Relaxed surfaces of SnZn26Te27 (P3m1)

Miller indices refer to the conventional cell with roughly a = 13.0 Å, c = 10.6 Å. A slab's termination, or an adsorbate's site, needn't be the most stable one. Unless it was free, the lattice is the bulk crystal's, which may come from another functional.

A (11-20) slab (2 Sn, 54 Te and 52 Zn atoms), relaxed in r2SCAN+rVV10 with the first 36 atoms held:
108
Lattice="10.6383 0 0 0 22.4265 0 0 0 25.1096" pbc="T T F"
Sn 0.193 0 11.496
Te 3.254 0 11.496
Zn 6.975 2.529 11.496
Te 9.6 2.714 11.496
Zn 3.488 5.003 11.496
Te 6.123 5.019 11.496
Te 2.571 7.476 11.496
Zn 10.574 7.476 11.496
Zn 7.06 9.97 11.496
Te 9.71 9.969 11.496
Zn 3.545 12.449 11.496
Te 6.198 12.464 11.496
Zn 0.064 14.951 11.496
Te 2.694 14.951 11.496
Zn 7.145 17.397 11.496
Te 9.781 17.421 11.496
Zn 3.639 19.843 11.496
Te 6.271 19.868 11.496
Zn 3.488 8.712 13.637
Te 6.123 8.704 13.623
Zn 10.625 11.216 13.618
Zn 7.145 13.728 13.614
Te 9.781 13.716 13.634
Te 6.198 16.194 13.649
Zn 3.639 1.292 13.733
Te 6.271 1.279 13.711
Te 2.637 3.735 13.655
Zn 10.625 3.767 13.674
Zn 7.06 6.228 13.656
Te 9.71 6.229 13.655
Te 2.637 11.215 13.655
Zn 3.545 16.202 13.663
Te 2.637 18.689 13.651
Zn 10.625 18.657 13.669
Zn 6.975 21.162 13.686
Te 9.6 21.07 13.846
Te 2.72 0.086 7.028
Te 9.879 2.645 6.984
Te 6.245 5.104 7.021
Te 2.704 7.569 7.036
Te 9.792 10.093 7.023
Te 6.255 12.552 7.031
Te 2.713 15.03 7.035
Te 9.785 17.455 6.984
Te 6.179 19.973 6.989
Zn 0.233 0.362 7.665
Zn 7.417 2.901 7.689
Zn 0.236 7.865 7.734
Zn 0.237 15.246 7.734
Zn 7.323 17.77 7.719
Zn 3.736 20.251 7.737
Zn 3.777 5.333 7.76
Zn 7.325 10.319 7.751
Zn 3.792 12.803 7.759
Te 9.608 21.04 9.075
Zn 3.623 1.245 9.196
Zn 10.576 18.579 9.223
Zn 6.968 21.107 9.225
Te 6.266 1.252 9.296
Zn 10.592 3.754 9.252
Zn 7.026 6.196 9.275
Te 9.687 6.241 9.347
Zn 3.482 8.672 9.288
Zn 10.59 11.17 9.281
Zn 7.057 13.655 9.274
Zn 3.52 16.153 9.266
Te 2.612 3.695 9.384
Te 6.143 8.696 9.376
Te 2.612 11.177 9.383
Te 9.717 13.665 9.404
Te 6.178 16.155 9.378
Te 2.597 18.64 9.391
Te 9.697 9.962 15.721
Te 6.164 12.43 15.731
Te 9.752 2.469 15.807
Te 6.164 4.957 15.784
Te 2.6 7.451 15.779
Zn 10.562 7.466 15.846
Zn 7.036 9.916 15.814
Te 2.622 14.916 15.776
Te 9.709 17.356 15.785
Te 6.111 19.876 15.812
Te 2.6 22.388 15.772
Zn 7.108 2.478 15.924
Zn 3.499 4.955 15.871
Zn 3.49 12.416 15.857
Zn 10.61 14.845 15.883
Zn 7.051 17.387 15.872
Zn 3.462 19.875 15.899
Zn 10.577 22.371 15.963
Zn 3.785 1.594 17.393
Zn 0.277 4.123 17.413
Zn 7.345 6.599 17.388
Zn 3.803 9.069 17.405
Zn 7.3 14.041 17.402
Zn 3.773 16.551 17.408
Zn 0.195 19.012 17.415
Zn 7.319 21.514 17.41
Te 6.249 1.329 18.122
Te 2.739 3.84 18.124
Te 9.813 6.354 18.11
Te 6.279 8.838 18.092
Te 2.714 11.302 18.097
Te 9.772 13.776 18.113
Te 6.24 16.284 18.116
Te 2.663 18.765 18.136
Te 9.77 21.239 18.189
Sn 10.446 10.931 18.381

A (01-11) slab (2 Sn, 54 Te and 52 Zn atoms), relaxed in r2SCAN+rVV10 with the first 48 atoms held:
108
Lattice="12.948 0 0 -6.474 15.4567 0 0 0 29.1089" pbc="T T F"
Zn 4.333 0.586 11.404
Zn 8.615 0.586 11.404
Zn 0 0.631 11.57
Te 0 14.514 11.589
Te -4.319 14.56 11.637
Te 4.319 14.56 11.637
Te 0 8.576 12.248
Zn -2.178 10.045 12.267
Zn 2.178 10.045 12.267
Zn 6.474 10.078 12.344
Te 4.335 8.548 12.525
Te 8.613 8.548 12.525
Zn 2.19 3.884 13.082
Zn 10.758 3.884 13.082
Zn 6.474 3.957 13.129
Te 4.346 2.394 13.321
Te 8.602 2.394 13.321
Te 0 2.46 13.462
Zn -4.307 13.381 14.007
Zn 0 13.352 13.956
Zn 4.307 13.381 14.007
Te -2.159 11.846 14.211
Te 2.159 11.846 14.211
Te 6.474 11.888 14.251
Zn 4.351 7.315 14.858
Zn 8.597 7.315 14.858
Sn 0 7.455 15.009
Te -2.35 5.623 15.05
Te 2.35 5.623 15.05
Te 6.474 5.78 15.052
Zn 4.314 1.243 15.704
Zn 8.634 1.243 15.704
Zn 0 1.269 15.797
Te -4.32 15.202 15.938
Te 0 15.177 15.857
Te 4.32 15.202 15.938
Zn 6.474 10.658 16.591
Zn -2.237 10.764 16.621
Zn 2.237 10.764 16.621
Te 4.314 9.138 16.781
Te 8.634 9.138 16.781
Te 0 9.561 17.23
Zn 6.474 4.566 17.395
Zn 2.173 4.578 17.454
Zn 10.775 4.578 17.454
Te 4.314 3.067 17.627
Te 8.634 3.067 17.627
Te 0 3.1 17.693
Sn 0 0.204 6.608
Te -4.348 13.776 7.21
Te 0 13.753 7.174
Te 4.348 13.776 7.21
Zn -2.16 15.011 7.686
Zn 2.16 15.011 7.686
Te 0 7.823 7.88
Te 4.315 7.776 8.054
Te 8.633 7.776 8.054
Zn -2.15 9.1 8.554
Zn 2.15 9.1 8.554
Zn 6.474 9.081 8.599
Te 4.309 1.844 8.953
Te 8.639 1.844 8.953
Te 0 1.791 9.12
Zn 2.147 3.182 9.448
Zn 6.474 3.167 9.444
Zn 10.801 3.182 9.448
Zn 0 12.732 9.64
Zn -4.366 12.806 9.676
Zn 4.366 12.806 9.676
Te -2.195 11.293 9.906
Te 2.195 11.293 9.906
Te 6.474 11.263 9.963
Zn 0 6.817 10.305
Zn 4.323 6.847 10.512
Zn 8.625 6.847 10.512
Te -2.153 5.302 10.81
Te 2.153 5.302 10.81
Te 6.474 5.284 10.817
Te 6.474 12.549 18.414
Zn 0 14.13 18.367
Te -2.205 12.621 18.464
Te 2.205 12.621 18.464
Zn -4.35 14.166 18.453
Zn 4.35 14.166 18.453
Te 6.474 6.451 19.243
Zn 4.318 7.975 19.222
Zn 8.63 7.975 19.222
Te -2.139 6.489 19.274
Te 2.139 6.489 19.274
Zn 0 8.051 19.443
Zn 0 1.806 20.134
Zn 4.323 1.752 20.05
Zn 8.625 1.752 20.05
Te 6.474 0.288 20.339
Zn -2.131 10.833 20.349
Zn 2.131 10.833 20.349
Zn 6.474 10.789 20.305
Te 2.143 0.338 20.4
Te 10.805 0.338 20.4
Zn 6.474 4.654 21.13
Zn 2.164 4.674 21.152
Zn 10.784 4.674 21.152
Te 4.308 9.695 21.182
Te 8.64 9.695 21.182
Te 0 9.793 21.4
Te 4.319 3.592 21.988
Te 8.629 3.592 21.988
Te 0 3.656 22.049

A (01-12) slab (3 Sn, 81 Te and 78 Zn atoms), relaxed in r2SCAN+rVV10 with the first 63 atoms held:
162
Lattice="12.948 0 0 0 24.8218 0 0 0 28.422" pbc="T T F"
Te 4.346 0.357 11.366
Te 8.602 0.357 11.366
Te 0 0.376 11.521
Zn 2.19 1.847 11.603
Zn 10.758 1.847 11.603
Zn 6.474 1.903 11.67
Te 2.16 15.823 11.946
Te 10.788 15.823 11.946
Zn 0 17.326 12.238
Te 0 6.566 12.269
Zn 4.237 17.417 12.299
Zn 8.711 17.417 12.299
Te 4.335 6.453 12.523
Te 8.613 6.453 12.523
Te 6.474 16.085 12.504
Zn 2.178 7.957 12.744
Zn 10.77 7.957 12.744
Zn 6.474 7.964 12.827
Te 6.474 21.849 12.945
Te 2.154 21.848 13.03
Te 10.794 21.848 13.03
Zn 4.314 23.344 13.274
Zn 8.634 23.344 13.274
Zn 0 23.34 13.37
Te 0 12.415 13.489
Te 4.319 12.444 13.549
Te 8.629 12.444 13.549
Zn 2.141 13.925 13.788
Zn 10.807 13.925 13.788
Te 2.35 2.889 14.014
Te 10.598 2.889 14.014
Zn 6.474 13.916 13.96
Te 6.474 3.038 14.065
Zn 4.351 4.556 14.357
Zn 8.597 4.556 14.357
Sn 0 4.642 14.545
Te 0 18.477 14.629
Te 4.258 18.534 14.682
Te 8.69 18.534 14.682
Zn 6.474 19.965 14.783
Zn 2.118 20.025 14.943
Zn 10.83 20.025 14.943
Te 2.159 9.064 15.152
Te 6.474 9.091 15.203
Te 10.789 9.064 15.152
Zn 0 10.575 15.378
Zn 4.307 10.586 15.435
Zn 8.641 10.586 15.435
Te 0 24.491 15.741
Te 4.314 24.48 15.668
Te 8.634 24.48 15.668
Zn 6.474 1.155 15.914
Zn 2.173 1.148 15.974
Zn 10.775 1.148 15.974
Te 2.128 15.047 16.172
Te 10.82 15.047 16.172
Te 6.474 15.066 16.327
Zn 4.284 16.538 16.409
Zn 8.664 16.538 16.409
Zn 0 16.593 16.476
Te 4.314 5.691 16.752
Te 8.634 5.691 16.752
Zn 6.474 7.195 17.044
Te 0 1.023 7.134
Te 4.321 1.03 7.064
Te 8.627 1.03 7.064
Te 2.152 16.482 7.607
Te 6.474 16.502 7.607
Te 10.796 16.482 7.607
Zn 2.174 2.066 7.963
Zn 6.474 2.066 7.956
Zn 10.774 2.066 7.963
Te 0 7.179 7.978
Te 4.326 7.129 8.114
Te 8.622 7.129 8.114
Zn 0 17.536 8.533
Zn 4.289 17.524 8.544
Zn 8.659 17.524 8.544
Te 6.474 22.467 8.522
Te 2.142 22.517 8.621
Te 10.806 22.517 8.621
Zn 4.332 23.918 8.918
Zn 8.616 23.918 8.918
Zn 2.149 8.189 8.996
Zn 10.799 8.189 8.996
Te 4.106 12.923 8.954
Te 8.842 12.923 8.954
Zn 0 23.966 9.045
Zn 6.474 8.196 9.059
Te 0 13.12 9.096
Zn 2.126 14.596 9.47
Zn 10.822 14.596 9.47
Sn 6.474 14.464 9.725
Zn 0 5.347 9.845
Te 2.163 3.842 9.883
Te 6.474 3.833 9.889
Te 10.785 3.842 9.883
Zn 4.325 5.351 10.036
Zn 8.623 5.351 10.036
Zn 6.474 20.803 10.446
Te 0 19.256 10.474
Te 4.31 19.262 10.463
Te 8.638 19.262 10.463
Zn 2.15 20.82 10.518
Zn 10.798 20.82 10.518
Te 2.154 9.864 10.974
Te 6.474 9.883 11.02
Te 10.794 9.864 10.974
Zn 0 11.425 10.987
Zn 4.293 11.419 11.023
Zn 8.655 11.419 11.023
Zn 2.218 7.268 17.057
Zn 10.73 7.268 17.057
Te 6.474 21.165 17.21
Te 2.146 21.234 17.32
Te 10.802 21.234 17.32
Te 0 5.966 17.503
Zn 4.362 22.72 17.609
Zn 8.586 22.72 17.609
Zn 0 22.755 17.73
Te 0 11.762 17.761
Te 4.331 11.821 17.796
Te 8.616 11.821 17.796
Zn 2.146 13.297 18.137
Zn 10.802 13.297 18.137
Te 6.474 2.34 18.299
Zn 6.474 13.343 18.285
Te 2.145 2.351 18.354
Te 10.803 2.351 18.354
Zn 4.316 3.827 18.648
Zn 8.632 3.827 18.648
Zn 2.209 19.035 18.575
Zn 10.739 19.035 18.575
Te 0 17.732 18.947
Te 4.407 17.755 18.883
Te 8.541 17.755 18.883
Zn 0 3.769 18.975
Zn 0 9.608 19.099
Zn 4.335 9.716 19.181
Zn 8.613 9.716 19.181
Te 6.474 8.33 19.526
Zn 2.17 0.106 19.63
Zn 6.474 0.116 19.595
Zn 10.778 0.106 19.63
Te 2.206 8.404 19.656
Te 10.742 8.404 19.656
Sn 6.474 19.844 19.742
Zn 0 15.423 20.125
Zn 4.31 15.484 20.116
Zn 8.638 15.484 20.116
Te 4.333 23.596 20.103
Te 8.615 23.596 20.103
Te 0 23.654 20.202
Te 2.164 14.155 20.628
Te 10.784 14.155 20.628
Zn 2.1 6.009 20.722
Zn 6.474 5.989 20.683
Zn 10.848 6.009 20.722
Te 6.474 14.221 20.759
Te 4.298 4.738 21.139
Te 8.65 4.738 21.139
Te 0 4.73 21.47

A (01-12) slab (3 Sn, 81 Te and 78 Zn atoms), relaxed in r2SCAN+rVV10 with the first 63 atoms held:
162
Lattice="12.948 0 0 0 24.8218 0 0 0 28.422" pbc="T T F"
Te 4.346 0.357 11.366
Te 8.602 0.357 11.366
Te 0 0.376 11.521
Zn 2.19 1.847 11.603
Zn 10.758 1.847 11.603
Zn 6.474 1.903 11.67
Te 2.16 15.823 11.946
Te 10.788 15.823 11.946
Zn 0 17.326 12.238
Te 0 6.566 12.269
Zn 4.237 17.417 12.299
Zn 8.711 17.417 12.299
Te 4.335 6.453 12.523
Te 8.613 6.453 12.523
Te 6.474 16.085 12.504
Zn 2.178 7.957 12.744
Zn 10.77 7.957 12.744
Zn 6.474 7.964 12.827
Te 6.474 21.849 12.945
Te 2.154 21.848 13.03
Te 10.794 21.848 13.03
Zn 4.314 23.344 13.274
Zn 8.634 23.344 13.274
Zn 0 23.34 13.37
Te 0 12.415 13.489
Te 4.319 12.444 13.549
Te 8.629 12.444 13.549
Zn 2.141 13.925 13.788
Zn 10.807 13.925 13.788
Te 2.35 2.889 14.014
Te 10.598 2.889 14.014
Zn 6.474 13.916 13.96
Te 6.474 3.038 14.065
Zn 4.351 4.556 14.357
Zn 8.597 4.556 14.357
Sn 0 4.642 14.545
Te 0 18.477 14.629
Te 4.258 18.534 14.682
Te 8.69 18.534 14.682
Zn 6.474 19.965 14.783
Zn 2.118 20.025 14.943
Zn 10.83 20.025 14.943
Te 2.159 9.064 15.152
Te 6.474 9.091 15.203
Te 10.789 9.064 15.152
Zn 0 10.575 15.378
Zn 4.307 10.586 15.435
Zn 8.641 10.586 15.435
Te 0 24.491 15.741
Te 4.314 24.48 15.668
Te 8.634 24.48 15.668
Zn 6.474 1.155 15.914
Zn 2.173 1.148 15.974
Zn 10.775 1.148 15.974
Te 2.128 15.047 16.172
Te 10.82 15.047 16.172
Te 6.474 15.066 16.327
Zn 4.284 16.538 16.409
Zn 8.664 16.538 16.409
Zn 0 16.593 16.476
Te 4.314 5.691 16.752
Te 8.634 5.691 16.752
Zn 6.474 7.195 17.044
Te 0 1.021 7.134
Te 4.321 1.03 7.063
Te 8.627 1.03 7.063
Te 2.152 16.484 7.602
Te 10.796 16.484 7.602
Te 6.474 16.552 7.557
Zn 2.174 2.064 7.962
Zn 6.474 2.065 7.956
Zn 10.774 2.064 7.962
Te 0 7.179 7.98
Te 4.325 7.126 8.114
Te 8.623 7.126 8.114
Zn 0 17.54 8.529
Zn 4.284 17.551 8.522
Zn 8.664 17.551 8.522
Te 6.474 22.467 8.52
Te 2.142 22.515 8.621
Te 10.806 22.515 8.621
Zn 4.332 23.918 8.919
Zn 8.616 23.918 8.919
Zn 2.15 8.188 8.996
Zn 10.798 8.188 8.996
Te 4.135 12.954 8.981
Te 8.813 12.954 8.981
Zn 0 23.964 9.046
Zn 6.474 8.191 9.056
Te 0 13.126 9.098
Zn 2.123 14.605 9.475
Zn 10.825 14.605 9.475
Sn 6.474 14.543 9.7
Zn 0 5.346 9.846
Te 2.163 3.841 9.881
Te 6.474 3.833 9.888
Te 10.785 3.841 9.881
Zn 4.325 5.35 10.038
Zn 8.623 5.35 10.038
Zn 6.474 20.808 10.448
Te 0 19.256 10.473
Te 4.311 19.262 10.462
Te 8.637 19.262 10.462
Zn 2.15 20.822 10.52
Zn 10.798 20.822 10.52
Te 2.158 9.867 10.97
Te 6.474 9.879 11.017
Te 10.79 9.867 10.97
Zn 0 11.427 10.988
Zn 4.3 11.421 11.032
Zn 8.648 11.421 11.032
Zn 2.217 7.266 17.059
Zn 10.731 7.266 17.059
Te 6.474 21.163 17.212
Te 2.147 21.23 17.32
Te 10.801 21.23 17.32
Te 0 5.961 17.493
Zn 4.364 22.717 17.609
Zn 8.584 22.717 17.609
Zn 0 22.75 17.727
Te 0 11.761 17.761
Te 4.331 11.817 17.796
Te 8.617 11.817 17.796
Zn 2.146 13.294 18.135
Zn 10.802 13.294 18.135
Te 6.474 2.34 18.299
Zn 6.474 13.336 18.281
Te 2.145 2.352 18.352
Te 10.803 2.352 18.352
Zn 4.317 3.827 18.649
Zn 8.631 3.827 18.649
Zn 2.209 19.023 18.565
Zn 10.739 19.023 18.565
Te 0 17.726 18.947
Te 4.41 17.755 18.879
Te 8.538 17.755 18.879
Zn 0 3.771 18.974
Zn 0 9.606 19.102
Zn 4.334 9.711 19.185
Zn 8.614 9.711 19.185
Te 6.474 8.324 19.525
Zn 2.171 0.107 19.627
Zn 6.474 0.115 19.594
Zn 10.777 0.107 19.627
Te 2.205 8.397 19.653
Te 10.743 8.397 19.653
Sn 6.474 19.849 19.75
Zn 0 15.417 20.129
Zn 4.31 15.486 20.114
Zn 8.638 15.486 20.114
Te 4.333 23.595 20.102
Te 8.615 23.595 20.102
Te 0 23.655 20.196
Te 2.168 14.151 20.627
Te 10.78 14.151 20.627
Zn 2.103 6.004 20.728
Zn 6.474 5.982 20.682
Zn 10.845 6.004 20.728
Te 6.474 14.219 20.753
Te 4.299 4.729 21.141
Te 8.649 4.729 21.141
Te 0 4.723 21.469
